Relaxed structures: RbNaMgO2

Hydrostatic pressure was applied to RbNaMgO2. The atoms and the lattice relaxed at each pressure.

RbNaMgO2 (C2/c), relaxed in LDA (CP2K):
{"group": "C2/c", "cell": {"a": 6.791, "b": 9.799, "c": 5.504, "beta": 123.91}, "sites": [["Mg", "4e", 0, 0.4938, 0.25], ["Na", "4e", 0, 0.2256, 0.75], ["O", "8f", 0.1728, 0.3921, 0.1146], ["Rb", "4e", 0, 0.1296, 0.25]]}

RbNaMgO2 (C2/c), at 5 GPa, relaxed in r2SCAN (our DFT code):
{"group": "C2/c", "cell": {"a": 6.57, "b": 9.834, "c": 5.388, "beta": 122.42}, "sites": [["Mg", "4e", 0, 0.4941, 0.25], ["Na", "4e", 0, 0.2298, 0.75], ["O", "8f", 0.1733, 0.3926, 0.1095], ["Rb", "4e", 0, 0.1292, 0.25]]}

RbNaMgO2 (C2/c), at 5 GPa, relaxed in PBEsol (our DFT code):
{"group": "C2/c", "cell": {"a": 6.652, "b": 9.754, "c": 5.417, "beta": 123.49}, "sites": [["Mg", "4e", 0, 0.4941, 0.75], ["Na", "4e", 0, 0.2289, 0.25], ["O", "8f", 0.1747, 0.3922, 0.615], ["Rb", "4e", 0, 0.129, 0.75]]}

RbNaMgO2 (C2/c), at 5 GPa, relaxed in LDA (CP2K):
{"group": "C2/c", "cell": {"a": 6.642, "b": 9.557, "c": 5.402, "beta": 124.07}, "sites": [["Mg", "4e", 0, 0.4939, 0.75], ["Na", "4e", 0, 0.2255, 0.25], ["O", "8f", 0.174, 0.3902, 0.6165], ["Rb", "4e", 0, 0.1314, 0.75]]}

RbNaMgO2 (C2/c), at 10 GPa, relaxed in r2SCAN (our DFT code):
{"group": "C2/c", "cell": {"a": 6.429, "b": 9.664, "c": 5.298, "beta": 122.37}, "sites": [["Mg", "4e", 0, 0.4944, 0.75], ["Na", "4e", 0, 0.2305, 0.25], ["O", "8f", 0.1751, 0.3916, 0.6108], ["Rb", "4e", 0, 0.1303, 0.75]]}

RbNaMgO2 (C2/c), at 10 GPa, relaxed in PBEsol (our DFT code):
{"group": "C2/c", "cell": {"a": 6.518, "b": 9.561, "c": 5.328, "beta": 123.55}, "sites": [["Mg", "4e", 0, 0.4944, 0.75], ["Na", "4e", 0, 0.2291, 0.25], ["O", "8f", 0.1761, 0.3909, 0.6167], ["Rb", "4e", 0, 0.1304, 0.75]]}

RbNaMgO2 (C2/c), at 10 GPa, relaxed in LDA (CP2K):
{"group": "C2/c", "cell": {"a": 6.514, "b": 9.394, "c": 5.317, "beta": 124.02}, "sites": [["Mg", "4e", 0, 0.4938, 0.75], ["Na", "4e", 0, 0.2266, 0.25], ["O", "8f", 0.1755, 0.3892, 0.6174], ["Rb", "4e", 0, 0.1316, 0.75]]}

RbNaMgO2 (C2/c), at 15 GPa, relaxed in r2SCAN (our DFT code):
{"group": "C2/c", "cell": {"a": 6.298, "b": 9.546, "c": 5.218, "beta": 122.17}, "sites": [["Mg", "4e", 0, 0.4945, 0.75], ["Na", "4e", 0, 0.2317, 0.25], ["O", "8f", 0.1769, 0.391, 0.6113], ["Rb", "4e", 0, 0.1308, 0.75]]}

RbNaMgO2 (C2/c), at 15 GPa, relaxed in PBEsol (our DFT code):
{"group": "C2/c", "cell": {"a": 6.398, "b": 9.422, "c": 5.252, "beta": 123.47}, "sites": [["Mg", "4e", 0, 0.4947, 0.75], ["Na", "4e", 0, 0.23, 0.25], ["O", "8f", 0.1775, 0.3901, 0.6177], ["Rb", "4e", 0, 0.131, 0.75]]}

RbNaMgO2 (C2/c), at 15 GPa, relaxed in LDA (CP2K):
{"group": "C2/c", "cell": {"a": 6.411, "b": 9.258, "c": 5.249, "beta": 124.0}, "sites": [["Mg", "4e", 0, 0.4944, 0.25], ["Na", "4e", 0, 0.2268, 0.75], ["O", "8f", 0.1761, 0.3882, 0.1182], ["Rb", "4e", 0, 0.132, 0.25]]}

RbNaMgO2 (C2/c), at 20 GPa, relaxed in r2SCAN (our DFT code):
{"group": "C2/c", "cell": {"a": 6.173, "b": 9.464, "c": 5.147, "beta": 121.87}, "sites": [["Mg", "4e", 0, 0.4946, 0.75], ["Na", "4e", 0, 0.2333, 0.25], ["O", "8f", 0.1788, 0.3908, 0.6113], ["Rb", "4e", 0, 0.1312, 0.75]]}

RbNaMgO2 (C2/c), at 20 GPa, relaxed in PBEsol (our DFT code):
{"group": "C2/c", "cell": {"a": 6.282, "b": 9.324, "c": 5.183, "beta": 123.27}, "sites": [["Mg", "4e", 0, 0.4949, 0.75], ["Na", "4e", 0, 0.2313, 0.25], ["O", "8f", 0.1791, 0.3897, 0.6181], ["Rb", "4e", 0, 0.1313, 0.75]]}

RbNaMgO2 (C2/c), at 20 GPa, relaxed in LDA (CP2K):
{"group": "C2/c", "cell": {"a": 6.299, "b": 9.172, "c": 5.183, "beta": 123.76}, "sites": [["Mg", "4e", 0, 0.4944, 0.75], ["Na", "4e", 0, 0.2284, 0.25], ["O", "8f", 0.1775, 0.3879, 0.6183], ["Rb", "4e", 0, 0.1319, 0.75]]}
